Relaxed point defects in AgZn2AlTe4 (I-42m)

Each is one defect in a periodic cell, named by the atoms that it adds and removes. Nearby atoms may have rearranged, and its site needn't be the most stable one. Unless it was free, the lattice is the bulk crystal's, which may come from another functional.

One Te vacancy (Ag6Al6Te23Zn12, charge +2), relaxed in r2SCAN:
47
Lattice="3.1177 -9.3532 -6.0984 3.1177 9.3532 -6.0984 9.3532 -3.1177 6.0984" pbc="T T T"
Zn 6.299 -3.174 -9.152
Te 4.78 -1.444 -7.764
Te 7.742 -4.776 -7.666
Te 10.994 -1.572 -7.634
Te 4.659 4.747 -7.638
Al 6.213 -6.267 -6.144
Ag 9.333 -3.185 -6.111
Ag 3.175 -3.064 -6.125
Al 5.832 -0.397 -5.691
Te 4.811 -4.69 -4.56
Te 13.975 -1.502 -4.578
Te 4.741 7.734 -4.567
Te 7.777 -7.653 -4.544
Te 11.007 -4.709 -4.545
Te 7.775 -1.542 -4.505
Te 10.97 1.426 -4.545
Te 4.678 1.529 -4.491
Te 7.667 4.721 -4.544
Zn 6.706 -9.698 -3.455
Zn 2.76 -5.767 -3.472
Zn 12.41 -3.034 -3.053
Zn 12.426 3.131 -3.078
Zn 9.441 -6.208 -3.035
Zn 6.245 -3.107 -2.964
Zn 3.04 -0.011 -3.024
Zn 9.335 0.035 -2.996
Zn 6.277 3.083 -2.995
Te 10.892 -7.835 -1.56
Te 7.896 -4.617 -1.59
Te 4.602 -1.602 -1.562
Te 10.824 -1.605 -1.551
Te 1.575 1.611 -1.559
Te 10.851 4.608 -1.573
Te 7.858 1.608 -1.516
Al 9.37 -9.345 -0.059
Al 3.113 -3.123 -0.047
Al 9.349 -3.112 0.01
Ag 6.219 -0.012 0.021
Ag 12.412 -0.018 -0.002
Al 9.377 3.124 0.008
Ag 6.548 -5.932 0.321
Te 10.847 -4.636 1.544
Te 7.846 -1.626 1.564
Te 10.867 1.629 1.57
Zn 6.25 -3.163 3.02
Zn 9.351 0.006 3.031
Ag 9.344 -3.137 6.07

One Te vacancy (Ag6Al6Te23Zn12), loosely relaxed in r2SCAN:
47
Lattice="3.1177 -9.3532 -6.0984 3.1177 9.3532 -6.0984 9.3532 -3.1177 6.0984" pbc="T T T"
Zn 6.256 -3.063 -9.061
Zn 6.305 3.025 -8.883
Te 4.69 4.752 -7.656
Te 7.754 -4.706 -7.602
Te 11.099 -1.586 -7.604
Te 4.855 -1.369 -7.574
Ag 7.757 2.435 -6.735
Al 6.37 0.363 -6.2
Ag 3.132 -9.348 -6.086
Al 6.227 -6.22 -6.072
Ag 3.249 -3.101 -6.023
Ag 9.328 -3.059 -6.026
Te 10.866 1.559 -4.721
Te 7.776 4.603 -4.682
Te 7.708 -1.353 -4.589
Te 7.842 -7.643 -4.526
Te 10.988 -4.684 -4.493
Te 4.695 1.524 -4.481
Te 4.8 7.752 -4.51
Te 4.759 -4.809 -4.402
Te 14.054 -1.49 -4.439
Zn 6.74 -9.648 -3.363
Zn 6.316 -3.067 -3.059
Zn 9.411 0.036 -3.103
Zn 12.51 -3.102 -2.986
Zn 3.102 -0.018 -3.029
Zn 6.228 3.145 -3.046
Zn 9.389 -6.121 -2.912
Te 4.623 -1.619 -1.553
Te 10.847 -1.596 -1.553
Te 7.889 1.645 -1.566
Te 10.916 -7.816 -1.507
Te 7.739 -4.661 -1.462
Te 1.625 1.633 -1.54
Te 10.906 4.572 -1.544
Al 3.129 -3.144 -0.013
Al 9.336 -3.133 -0.036
Ag 6.271 0.003 -0.015
Ag 12.444 0.021 0.048
Al 9.345 3.139 0.035
Al 9.431 -9.319 0.072
Te 10.852 -4.616 1.546
Te 7.877 -1.622 1.567
Te 10.865 1.683 1.615
Zn 9.299 -6.293 2.93
Zn 6.31 -3.234 2.995
Zn 9.363 0.025 3.064

One Te vacancy (Ag6Al6Te23Zn12, charge -2), relaxed in r2SCAN:
47
Lattice="3.1177 -9.3532 -6.0984 3.1177 9.3532 -6.0984 9.3532 -3.1177 6.0984" pbc="T T T"
Zn 6.235 -2.978 -9.097
Te 10.923 -1.352 -7.755
Te 7.841 -4.606 -7.693
Te 4.956 4.577 -7.717
Te 4.87 -1.353 -7.526
Ag 7.786 1.717 -7.283
Al 6.356 -6.091 -6.153
Ag 9.469 -2.983 -6.076
Al 12.443 -0.024 -6.107
Ag 3.245 3.148 -6.059
Al 6.25 6.173 -6.044
Al 6.479 0.198 -5.886
Te 7.786 -7.65 -4.6
Te 4.84 -4.596 -4.614
Te 10.909 1.531 -4.633
Te 7.846 4.622 -4.65
Te 11.031 -4.684 -4.48
Te 14.002 -1.468 -4.529
Te 4.792 7.782 -4.506
Te 7.787 -1.554 -4.36
Te 4.701 1.473 -4.357
Zn 5.5 -8.476 -3.437
Zn 3.655 -6.591 -3.301
Zn 6.291 3.169 -3.068
Zn 9.338 -6.148 -2.999
Zn 12.569 -3.088 -2.956
Zn 9.459 0.006 -3.025
Zn 12.519 2.906 -3.029
Zn 9.246 6.221 -2.999
Zn 6.344 -3.178 -2.889
Zn 3.069 0.007 -2.924
Te 10.891 4.568 -1.59
Te 10.865 -7.824 -1.546
Te 4.614 -1.646 -1.496
Te 10.896 -1.631 -1.456
Te 7.908 1.641 -1.525
Te 1.615 1.707 -1.475
Te 7.785 -4.778 -1.351
Ag 12.472 -6.123 -0.045
Al 9.345 -3.172 0.04
Ag 6.289 -0.022 0.002
Al 9.393 3.152 0.039
Ag 12.451 6.198 0.014
Te 7.872 -1.646 1.612
Te 10.913 1.662 1.594
Te 10.843 -4.638 1.654
Zn 9.364 0.037 3.053

One Te vacancy (Ag6Al6Te23Zn12, charge -4), loosely relaxed in r2SCAN:
47
Lattice="3.1177 -9.3532 -6.0984 3.1177 9.3532 -6.0984 9.3532 -3.1177 6.0984" pbc="T T T"
Zn 6.226 -2.968 -9.194
Zn 6.573 1.877 -8.722
Te 10.87 -1.375 -7.87
Te 7.748 -4.643 -7.691
Te 4.839 4.623 -7.738
Te 4.892 -1.359 -7.589
Al 6.589 0.806 -6.368
Al 12.397 -0.104 -6.182
Ag 8.761 2.254 -6.165
Al 6.294 -6.121 -6.074
Ag 3.315 -3.129 -6.123
Ag 9.377 -2.944 -6.119
Ag 3.14 3.18 -6.095
Al 6.119 6.192 -6.107
Te 7.759 4.619 -4.679
Te 7.786 -7.685 -4.596
Te 10.975 -4.682 -4.57
Te 13.939 -1.488 -4.608
Te 7.655 -1.389 -4.592
Te 10.992 1.473 -4.558
Te 4.659 1.502 -4.472
Te 4.815 7.775 -4.515
Te 4.749 -4.824 -4.447
Zn 9.346 -6.186 -3.08
Zn 12.604 -3.161 -3.067
Zn 6.332 -3.142 -3.141
Zn 9.373 -0.096 -3.116
Zn 6.174 3.145 -3.089
Zn 9.221 6.199 -3.059
Zn 3.093 0.013 -2.989
Zn 12.533 3.009 -3.011
Zn 5.897 -8.073 -2.454
Te 4.597 -1.682 -1.561
Te 10.889 -1.661 -1.551
Te 7.862 1.603 -1.597
Te 10.827 4.577 -1.606
Te 10.845 -7.827 -1.535
Te 7.802 -4.711 -1.472
Te 1.611 1.662 -1.492
Al 9.371 -3.181 -0.025
Ag 6.239 -0.05 -0.028
Al 9.319 3.117 -0.015
Ag 12.449 6.154 0.02
Te 10.881 -4.661 1.558
Te 7.875 -1.676 1.568
Te 10.815 1.652 1.575
Zn 9.334 0.003 3.083

One Te vacancy (Ag6Al6Te23Zn12, charge -3, atomic moments summing to 0.5 μB), loosely relaxed in r2SCAN:
47
Lattice="3.1177 -9.3532 -6.0984 3.1177 9.3532 -6.0984 9.3532 -3.1177 6.0984" pbc="T T T"
Zn 6.244 -2.928 -9.146
Zn 7.016 1.577 -8.615
Te 10.921 -1.386 -7.806
Te 4.748 4.733 -7.772
Te 7.749 -4.615 -7.684
Te 4.85 -1.337 -7.538
Ag 8.636 1.705 -6.573
Al 6.274 -6.098 -6.076
Ag 9.361 -2.949 -6.101
Al 12.479 -0.077 -6.092
Al 6.423 0.477 -6.103
Ag 3.128 3.253 -6.11
Al 6.093 6.229 -6.124
Ag 3.288 -3.141 -6.038
Ag 15.511 -3.086 -6.038
Te 7.735 4.632 -4.755
Te 7.878 -7.634 -4.657
Te 10.858 1.525 -4.692
Te 10.995 -4.618 -4.529
Te 7.644 -1.438 -4.503
Te 4.618 1.56 -4.452
Te 4.805 7.845 -4.508
Te 4.735 -4.866 -4.401
Te 14.078 -1.363 -4.391
Zn 9.202 6.206 -3.154
Zn 6.254 -3.177 -3.075
Zn 9.371 -0.02 -3.1
Zn 6.204 3.206 -3.111
Zn 9.357 -6.128 -3.038
Zn 12.601 -3.054 -3.041
Zn 3.068 0.021 -2.987
Zn 12.417 3.099 -3.046
Zn 6.152 -8.779 -2.891
Te 4.577 -1.641 -1.558
Te 7.871 1.678 -1.605
Te 10.795 4.683 -1.589
Te 10.853 -7.797 -1.522
Te 7.777 -4.698 -1.455
Te 10.867 -1.595 -1.543
Te 1.603 1.691 -1.5
Ag 6.284 -0.036 -0.081
Al 9.344 -3.135 -0.038
Al 9.321 3.185 -0.002
Te 10.849 -4.616 1.547
Te 7.872 -1.623 1.562
Te 10.83 1.728 1.594
Zn 9.34 0.061 3.08

One Te vacancy (Ag6Al6Te23Zn12, charge +1, atomic moments summing to 0.5 μB), relaxed in r2SCAN:
47
Lattice="3.1177 -9.3532 -6.0984 3.1177 9.3532 -6.0984 9.3532 -3.1177 6.0984" pbc="T T T"
Zn 6.242 -3.183 -9.168
Te 4.997 -1.256 -7.897
Te 7.736 -4.769 -7.693
Te 11.029 -1.525 -7.647
Te 4.702 4.74 -7.64
Ag 9.335 -3.162 -6.154
Al 6.225 -6.249 -6.145
Ag 15.562 -3.131 -6.084
Ag 3.417 -2.785 -6.113
Al 5.296 -0.946 -5.269
Te 4.837 -4.684 -4.559
Te 10.991 -4.72 -4.592
Te 7.784 -1.517 -4.585
Te 13.94 -1.478 -4.58
Te 4.76 7.71 -4.589
Te 7.797 -7.637 -4.543
Te 10.993 1.427 -4.525
Te 4.697 1.515 -4.539
Te 7.67 4.73 -4.531
Zn 6.717 -9.703 -3.495
Zn 2.794 -5.786 -3.477
Zn 12.414 -3.117 -3.051
Zn 12.453 3.125 -3.057
Zn 9.47 -6.197 -3.015
Zn 6.354 -3.062 -3.015
Zn 9.304 -0.021 -3.039
Zn 3.06 0.103 -3.035
Zn 6.228 3.046 -3.036
Te 7.897 -4.624 -1.564
Te 4.616 -1.596 -1.608
Te 10.83 -1.628 -1.58
Te 7.856 1.599 -1.554
Te 10.858 4.61 -1.566
Te 10.987 -7.725 -1.489
Te 1.549 1.631 -1.522
Al 9.41 -9.28 -0.076
Al 3.159 -3.106 -0.067
Al 9.356 -3.099 0.014
Ag 12.437 -0.05 -0.035
Ag 6.212 -0.015 0
Al 9.367 3.102 -0.015
Ag 6.554 -5.934 0.359
Te 10.866 1.599 1.526
Te 10.841 -4.598 1.571
Te 7.853 -1.6 1.571
Zn 6.259 -3.155 3.02
Zn 9.347 0.046 3.056

One Te vacancy (Ag12Al12Te47Zn24, charge -1, atomic moments summing to 0.5 μB), relaxed in r2SCAN:
95
Lattice="-9.3532 -9.3532 -6.0984 9.3532 -9.3532 -6.0984 6.2354 -6.2354 12.1968" pbc="T T T"
Te -1.537 -17.098 -10.601
Zn 0.335 -15.782 -9.139
Te -1.365 -14.089 -7.707
Te 4.619 -14.098 -7.538
Ag 1.765 -16.96 -7.292
Al 0.176 -18.555 -6.063
Ag -3.063 -15.581 -6.106
Al 0.032 -12.557 -6.084
Al 6.192 -12.525 -6.132
Al -6.242 -12.44 -6.071
Ag -3.083 -9.388 -6.092
Ag 3.111 -9.389 -6.055
Te 4.546 -17.121 -4.721
Te 1.596 -14.15 -4.706
Te -4.696 -7.699 -4.58
Te 7.719 -13.96 -4.534
Te -1.484 -11.028 -4.539
Te 4.76 -11.004 -4.52
Te -7.731 -10.914 -4.51
Te 1.488 -7.745 -4.515
Zn 6.126 -15.628 -3.155
Zn 3.149 -18.705 -3.109
Zn 0.012 -15.557 -3.104
Zn 3.082 -12.575 -3.131
Zn -3.2 -12.43 -3.029
Zn 9.349 -12.44 -3.041
Zn -0.018 -9.383 -3.037
Zn 6.296 -9.391 -3.042
Zn -6.414 -9.041 -3.037
Zn -3.152 -6.17 -3.006
Zn 3.126 -6.248 -3.022
Te 4.629 -20.319 -1.556
Te 1.627 -17.089 -1.582
Te 7.816 -17.078 -1.618
Te -1.637 -14.063 -1.577
Te 4.626 -14.1 -1.562
Te 1.635 -10.9 -1.593
Te -4.729 -10.737 -1.617
Te -1.648 -7.868 -1.572
Te 4.644 -7.871 -1.561
Te 7.964 -10.77 -1.506
Te 1.622 -4.599 -1.545
Ag 6.304 -12.458 -0.054
Al 3.176 -21.845 0.026
Ag 0.032 -18.708 -0.009
Ag 6.254 -18.694 0.004
Al -3.106 -15.58 -0.013
Al 3.126 -15.616 -0.012
Al 9.325 -15.601 -0.03
Ag -6.22 -12.435 -0.01
Ag -0.017 -12.449 0.009
Al 3.13 -9.385 -0.033
Al -3.207 -9.316 -0.008
Ag -0.038 -6.234 -0.015
Te 7.925 -20.308 1.519
Te -1.602 -17.083 1.549
Te 10.832 -17.093 1.546
Te -4.615 -14.085 1.546
Te 1.624 -14.101 1.537
Te 4.648 -10.868 1.531
Te -1.676 -10.828 1.531
Te 1.619 -7.871 1.513
Te 4.612 -4.626 1.544
Te 4.613 -17.111 1.579
Te 7.852 -14.11 1.564
Te 10.842 -10.896 1.612
Te 7.84 -7.876 1.606
Zn 12.451 -15.585 3.024
Zn 3.147 -12.486 3.002
Zn -0.026 -9.352 3.011
Zn 3.094 -6.247 3.029
Zn 3.171 -18.801 3.073
Zn 9.43 -18.751 3.095
Zn 0.034 -15.6 3.059
Zn 6.254 -15.628 3.066
Zn -3.119 -12.469 3.054
Zn 9.357 -12.507 3.088
Zn 6.229 -9.368 3.075
Te 1.533 -17.246 4.538
Te -1.48 -13.976 4.529
Te 4.747 -13.98 4.538
Te 1.517 -10.96 4.471
Te 4.725 -7.731 4.545
Te 1.494 -4.739 4.536
Te 7.745 -17.245 4.557
Te 10.995 -13.997 4.588
Te 7.73 -10.994 4.567
Al 0.047 -12.454 6.049
Al 6.224 -12.483 6.123
Ag 3.101 -9.364 6.096
Te 4.73 -10.963 7.67
Te 10.988 -11 7.661
Zn 6.244 -9.334 9.143
Te 4.575 -7.881 10.616
Ag 6.214 -6.271 12.151
